Relaxed structures: I41/amd TaBO4(110) on I41/amd ThCl4(101)

4 cells of TaBO4(110) on 2 of ThCl4(101), with [1-10] along [010]; the film is strained by +3.2% and −3.1% in the plane and +0.2% along its normal. The learned potential PET-MAD placed the film on the substrate, for up to three pairs of terminations. DFT then relaxed up to 6 Å on each side of the interface, with the rest of the substrate held and the rest of the film rigid, and the same atoms of each slab alone.

The interface (32 B, 64 Cl, 128 O, 32 Ta and 16 Th atoms), relaxed in r2SCAN+rVV10:
272
Lattice="-5.1047 6.8009 0 -9.0609 -6.8009 0 0 0 53.76" pbc="T T F"
Cl -7.732 -5.787 6.989
Cl -5.754 1.014 6.989
Cl -11.216 -3.101 7.799
Cl -4.133 -3.101 7.799
Cl -7.538 -2.329 8.243
Cl -9.45 0.202 8.238
Cl -2.368 0.202 8.238
Cl -5.56 4.472 8.243
Th -11.407 2.068 8.828
Th -4.324 2.068 8.828
Th -9.807 -2.048 9.995
Th -7.829 4.753 9.995
Cl -8.559 -4.417 10.522
Cl -11.743 -0.199 10.513
Cl -4.66 -0.199 10.513
Cl -6.581 2.384 10.522
Cl -10.014 3.109 10.915
Cl -2.931 3.109 10.915
Cl -7.928 -0.62 11.367
Cl -0.845 -0.621 11.367
Cl -10.133 -2.289 12.934
Cl -3.05 -2.289 12.934
Cl -7.965 -5.978 13.481
Cl -5.987 0.822 13.481
Cl -6.33 -2.766 13.836
Cl -9.529 1.496 13.836
Cl -2.446 1.496 13.836
Cl -4.352 4.035 13.836
Th -8.231 -0.862 14.266
Th -1.149 -0.862 14.266
Th -6.668 -5.005 15.67
Th -4.69 1.796 15.67
Cl -8.57 -3.101 16.1
Cl -10.475 -0.562 16.1
Cl -3.393 -0.562 16.1
Cl -6.592 3.7 16.1
Cl -8.912 -6.689 16.456
Cl -6.934 0.112 16.456
Cl -4.766 -3.578 17.002
Cl -2.788 3.223 17.002
Cl -7.006 -5.259 18.553
Cl -5.028 1.542 18.553
Cl -9.943 -2.147 19.1
Cl -2.861 -2.147 19.1
Cl -6.402 -1.474 19.456
Cl -8.308 1.065 19.456
Cl -1.225 1.065 19.456
Cl -4.424 5.327 19.456
Th -5.105 -3.832 19.885
Th -3.127 2.969 19.885
Th -8.646 -1.173 21.29
Th -1.563 -1.173 21.29
Cl -7.349 -3.531 21.719
Cl -10.548 0.731 21.719
Cl -3.465 0.731 21.719
Cl -5.371 3.27 21.719
Cl -10.89 -2.858 22.075
Cl -3.808 -2.858 22.075
Cl -8.723 -6.547 22.621
Cl -6.744 0.254 22.621
Cl -9.111 -1.497 24.038
Cl -6.881 5.295 24.073
Cl -6.718 -5.017 24.892
Cl -12.465 -2.074 25.312
Th -13.916 0.014 25.336
Cl -1.77 1.834 25.431
Cl -5.074 1.376 25.499
Cl -5.135 -1.833 25.644
Th -7.423 -0.183 25.659
Cl -8.179 2.471 26.12
Cl -8.015 -2.637 26.829
Cl -9.922 -0.071 26.861
Cl -1.474 -1.042 27.166
Th -5.697 -4.098 27.413
Th -3.366 0.92 27.704
Cl -8.018 -5.656 28.037
Cl -4.806 3.286 28.179
Cl -10.89 -3.694 28.383
Cl -6.573 -0.12 28.397
Cl -3.822 -2.178 28.781
O -10.084 1.616 29.188
O -6.397 -2.837 29.596
O -11.317 -1.011 29.647
O -1.925 0.634 29.631
O -4.309 0.56 29.732
O -6.696 2.373 29.741
O -8.888 -2.875 29.753
O -4.782 5.576 29.773
B -7.624 -2.862 30.373
B -12.555 -1.171 30.391
Ta -9.854 -4.45 30.47
Ta -5.384 -1.207 30.451
Ta -10.4 0.404 30.535
B -3.067 0.564 30.53
Ta -5.602 3.971 30.497
B -7.603 2.221 30.712
O -8.296 1.079 31.13
O -7.911 -4.153 31.206
O -7.278 -1.619 31.224
O -3.665 4.341 31.193
O -3.422 -0.684 31.298
O -12.236 0.034 31.327
O -2.759 1.768 31.328
O -7.594 3.452 31.394
O -5.865 0.195 31.848
O -9.438 -5.883 31.876
O -10.358 -3.23 31.917
O -4.904 -2.518 31.859
O -9.657 -0.838 31.889
O -10.699 1.841 31.924
O -5.147 2.61 31.886
O -6.145 5.278 31.934
Ta -7.53 -5.399 32.707
B -5.253 -3.731 32.675
B -10.027 -2.013 32.695
Ta -2.977 -1.981 32.72
Ta -7.774 -0.292 32.657
B -0.711 -0.283 32.669
B -5.51 1.393 32.662
Ta -3.247 3.09 32.697
O -6.785 1.437 33.422
O -6.502 -3.66 33.461
O -11.294 -1.966 33.455
O -8.789 -2.028 33.48
O -13.646 -0.314 33.495
O -1.963 -0.253 33.477
O -4.291 1.362 33.476
O -9.12 3.077 33.488
O -8.68 -4.56 34.101
O -4.146 -1.172 34.108
O -6.632 -1.118 34.086
O -8.949 0.534 34.084
O -11.455 0.571 34.113
O -2.105 2.279 34.115
O -4.426 3.933 34.095
O -6.924 3.976 34.12
B -9.915 -4.548 34.889
Ta -7.65 -2.849 34.889
Ta -12.468 -1.149 34.889
B -5.384 -1.147 34.889
B -10.202 0.553 34.889
Ta -3.12 0.551 34.889
Ta -7.938 2.252 34.889
B -5.671 3.953 34.889
O -9.596 -3.347 35.681
O -5.705 -2.348 35.679
O -10.522 -0.648 35.679
O -5.066 0.054 35.681
O -1.174 1.052 35.679
O -9.883 1.754 35.681
O -5.992 2.753 35.679
O -5.353 5.154 35.681
O -7.187 -4.197 36.294
O -12.005 -2.497 36.294
O -8.113 -1.498 36.294
O -2.657 -0.796 36.294
O -12.93 0.202 36.294
O -7.474 0.904 36.294
O -3.582 1.902 36.294
O -8.4 3.602 36.294
B -7.506 -5.399 37.086
Ta -5.239 -3.696 37.086
Ta -10.056 -1.996 37.086
B -2.976 -1.998 37.086
B -7.793 -0.298 37.086
Ta -0.708 -0.296 37.086
Ta -5.526 1.404 37.086
B -3.263 3.103 37.086
O -8.753 -5.363 37.875
O -11.078 -3.732 37.877
O -4.223 -1.962 37.875
O -9.04 -0.262 37.875
O -6.548 -0.332 37.877
O -11.365 1.368 37.877
O -4.51 3.138 37.875
O -6.835 4.769 37.877
O -6.403 -2.882 38.493
O -8.896 -2.813 38.494
O -11.221 -1.181 38.493
O -1.873 0.519 38.493
O -4.365 0.587 38.494
O -6.69 2.219 38.493
O -9.183 2.287 38.494
O -4.652 5.688 38.494
Ta -9.916 -4.549 39.284
B -7.649 -2.848 39.284
B -12.467 -1.147 39.284
Ta -5.385 -1.149 39.284
Ta -10.203 0.551 39.284
B -3.119 0.553 39.284
B -7.937 2.253 39.284
Ta -5.672 3.952 39.284
O -7.97 -4.048 40.075
O -7.331 -1.646 40.077
O -3.439 -0.648 40.075
O -12.149 0.054 40.077
O -8.257 1.052 40.075
O -2.801 1.754 40.077
O -7.618 3.454 40.077
O -3.726 4.453 40.075
O -9.452 -5.897 40.69
O -10.378 -3.199 40.689
O -4.922 -2.497 40.69
O -9.739 -0.796 40.69
O -5.847 0.202 40.689
O -10.665 1.902 40.689
O -5.209 2.604 40.69
O -6.134 5.303 40.689
Ta -7.504 -5.397 41.482
B -5.241 -3.698 41.482
B -10.059 -1.998 41.482
Ta -2.973 -1.996 41.482
Ta -7.791 -0.296 41.482
B -0.711 -0.298 41.482
B -5.528 1.402 41.482
Ta -3.261 3.105 41.482
O -6.486 -3.682 42.271
O -11.303 -1.981 42.271
O -8.814 -2.014 42.271
O -13.632 -0.314 42.271
O -1.955 -0.281 42.271
O -6.773 1.419 42.271
O -4.284 1.386 42.271
O -9.101 3.087 42.271
O -8.672 -4.571 42.886
O -4.142 -1.17 42.886
O -6.624 -1.126 42.883
O -8.96 0.53 42.886
O -11.441 0.574 42.883
O -2.093 2.274 42.883
O -4.429 3.931 42.886
O -6.911 3.975 42.883
B -9.914 -4.548 43.656
Ta -7.651 -2.847 43.684
Ta -12.469 -1.146 43.684
B -5.384 -1.147 43.656
B -10.201 0.553 43.656
Ta -3.121 0.554 43.684
Ta -7.938 2.254 43.684
B -5.671 3.953 43.656
O -9.611 -3.324 44.448
O -5.08 0.077 44.448
O -9.898 1.777 44.448
O -5.367 5.177 44.448
O -5.694 -2.369 44.45
O -10.512 -0.669 44.45
O -1.164 1.032 44.45
O -5.982 2.732 44.45
O -7.298 -4.144 45.139
O -12.116 -2.443 45.139
O -8.008 -1.543 45.127
O -2.768 -0.743 45.139
O -12.825 0.158 45.127
O -7.585 0.957 45.139
O -3.477 1.858 45.127
O -8.295 3.558 45.127
Ta -5.239 -3.697 45.813
Ta -10.056 -1.997 45.813
Ta -0.709 -0.296 45.813
Ta -5.526 1.404 45.813
B -7.505 -5.396 46.038
B -2.975 -1.996 46.038
B -7.792 -0.295 46.038
B -3.262 3.105 46.038
O -8.779 -5.704 46.775
O -11.048 -3.399 46.772
O -4.248 -2.303 46.775
O -9.066 -0.603 46.775
O -6.517 0.001 46.772
O -11.335 1.702 46.772
O -4.536 2.797 46.775
O -6.804 5.102 46.772

The strained slab of I41/amd TaBO4(110) alone (32 B, 128 O and 32 Ta atoms), relaxed in r2SCAN+rVV10:
192
Lattice="-5.1047 6.8009 0 -9.0609 -6.8009 0 0 0 32" pbc="T T F"
O -10.139 1.208 7.122
O -4.671 4.736 7.323
O -8.907 -3.222 7.656
O -6.35 -2.615 7.735
O -11.375 -1.32 7.696
O -4.378 0.199 7.667
O -1.819 0.769 7.733
O -6.58 2.321 7.827
B -12.538 -1.844 8.046
B -7.668 -2.874 8.424
B -3.125 0.517 8.408
Ta -5.409 -1.176 8.641
Ta -10.579 0.347 8.552
Ta -9.918 -4.574 8.656
B -7.605 2.192 8.748
Ta -5.702 3.862 8.691
O -7.446 -1.509 9.236
O -12.4 0.374 9.188
O -8.249 1.103 9.236
O -2.943 1.835 9.266
O -7.69 3.498 9.318
O -3.772 4.372 9.321
O -3.358 -0.684 9.369
O -7.93 -3.938 9.452
O -6.14 5.314 9.93
O -10.445 -3.218 9.972
O -4.915 -2.47 10.015
O -9.747 -0.825 9.996
O -5.884 0.193 9.985
O -10.646 1.888 9.991
O -9.516 -5.828 10.069
O -5.233 2.604 10.074
Ta -7.84 -0.29 10.737
Ta -7.469 -5.345 10.757
B -5.235 -3.743 10.778
B -10.061 -2.001 10.782
Ta -2.993 -1.966 10.802
B -0.695 -0.285 10.793
B -5.542 1.361 10.822
Ta -3.261 3.073 10.796
O -13.617 -0.345 11.538
O -6.452 -3.673 11.606
O -11.311 -2 11.57
O -8.81 -2.034 11.554
O -1.941 -0.301 11.591
O -4.284 1.339 11.568
O -6.787 1.41 11.571
O -9.08 3.078 11.557
O -8.675 -4.56 12.199
O -4.14 -1.169 12.196
O -6.645 -1.127 12.163
O -8.965 0.537 12.18
O -11.45 0.561 12.184
O -2.108 2.255 12.179
O -4.426 3.919 12.189
O -6.909 3.969 12.167
B -9.919 -4.547 12.977
Ta -7.655 -2.848 12.976
Ta -12.473 -1.148 12.976
B -5.389 -1.147 12.977
B -10.206 0.554 12.977
Ta -3.125 0.552 12.976
Ta -7.942 2.252 12.976
B -5.676 3.954 12.977
O -9.601 -3.346 13.769
O -5.709 -2.347 13.767
O -10.527 -0.647 13.767
O -5.071 0.055 13.769
O -1.179 1.053 13.767
O -9.888 1.755 13.769
O -5.996 2.753 13.767
O -5.358 5.155 13.769
O -7.192 -4.196 14.382
O -12.009 -2.496 14.382
O -8.117 -1.498 14.382
O -2.661 -0.796 14.382
O -12.935 0.203 14.382
O -7.479 0.905 14.382
O -3.587 1.903 14.382
O -8.404 3.603 14.382
B -7.511 -5.398 15.174
Ta -5.243 -3.696 15.174
Ta -10.061 -1.995 15.174
B -2.98 -1.997 15.174
B -7.798 -0.297 15.174
Ta -0.713 -0.295 15.174
Ta -5.53 1.405 15.174
B -3.268 3.103 15.174
O -8.758 -5.362 15.963
O -11.083 -3.731 15.965
O -4.227 -1.962 15.963
O -9.045 -0.261 15.963
O -6.552 -0.331 15.965
O -11.37 1.369 15.965
O -4.514 3.139 15.963
O -6.84 4.77 15.965
O -6.408 -2.881 16.581
O -8.9 -2.812 16.582
O -11.225 -1.181 16.581
O -1.877 0.52 16.581
O -4.37 0.588 16.582
O -6.695 2.22 16.581
O -9.188 2.288 16.582
O -4.657 5.689 16.582
Ta -9.92 -4.549 17.372
B -7.654 -2.847 17.372
B -12.472 -1.147 17.372
Ta -5.39 -1.148 17.372
Ta -10.207 0.552 17.372
B -3.123 0.554 17.372
B -7.941 2.254 17.372
Ta -5.677 3.953 17.372
O -7.974 -4.048 18.163
O -7.336 -1.646 18.165
O -3.444 -0.647 18.163
O -12.153 0.055 18.165
O -8.261 1.053 18.163
O -2.805 1.755 18.165
O -7.623 3.455 18.165
O -3.731 4.454 18.163
O -9.457 -5.896 18.778
O -10.382 -3.198 18.777
O -4.927 -2.496 18.778
O -9.744 -0.796 18.778
O -5.852 0.203 18.777
O -10.669 1.903 18.777
O -5.214 2.605 18.778
O -6.139 5.303 18.777
Ta -7.508 -5.396 19.57
B -5.246 -3.697 19.57
B -10.063 -1.997 19.57
Ta -2.978 -1.995 19.57
Ta -7.795 -0.295 19.57
B -0.715 -0.297 19.57
B -5.533 1.403 19.57
Ta -3.265 3.105 19.57
O -6.49 -3.681 20.359
O -11.308 -1.981 20.359
O -8.819 -2.013 20.359
O -13.636 -0.313 20.359
O -1.96 -0.28 20.359
O -6.777 1.42 20.359
O -4.288 1.387 20.359
O -9.106 3.087 20.359
O -8.677 -4.57 20.974
O -4.147 -1.169 20.974
O -6.628 -1.125 20.971
O -8.964 0.531 20.974
O -11.446 0.575 20.971
O -2.098 2.275 20.971
O -4.434 3.931 20.974
O -6.916 3.975 20.971
B -9.919 -4.547 21.744
B -5.388 -1.147 21.744
B -10.206 0.554 21.744
B -5.676 3.954 21.744
Ta -7.656 -2.846 21.772
Ta -12.473 -1.146 21.772
Ta -3.125 0.555 21.772
Ta -7.943 2.255 21.772
O -9.615 -3.323 22.536
O -5.699 -2.368 22.538
O -10.517 -0.668 22.538
O -5.085 0.077 22.536
O -1.169 1.032 22.538
O -9.902 1.778 22.536
O -5.986 2.733 22.538
O -5.372 5.178 22.536
O -7.303 -4.143 23.227
O -12.12 -2.443 23.227
O -8.012 -1.542 23.215
O -2.772 -0.742 23.227
O -12.83 0.158 23.215
O -7.59 0.958 23.227
O -3.482 1.859 23.215
O -8.299 3.559 23.215
Ta -5.244 -3.696 23.901
Ta -10.061 -1.996 23.901
Ta -0.713 -0.296 23.901
Ta -5.531 1.405 23.901
B -7.51 -5.395 24.126
B -2.979 -1.995 24.126
B -7.797 -0.295 24.126
B -3.266 3.106 24.126
O -8.784 -5.703 24.863
O -11.052 -3.398 24.86
O -4.253 -2.303 24.863
O -9.071 -0.602 24.863
O -6.522 0.002 24.86
O -11.339 1.703 24.86
O -4.54 2.798 24.863
O -6.809 5.103 24.86
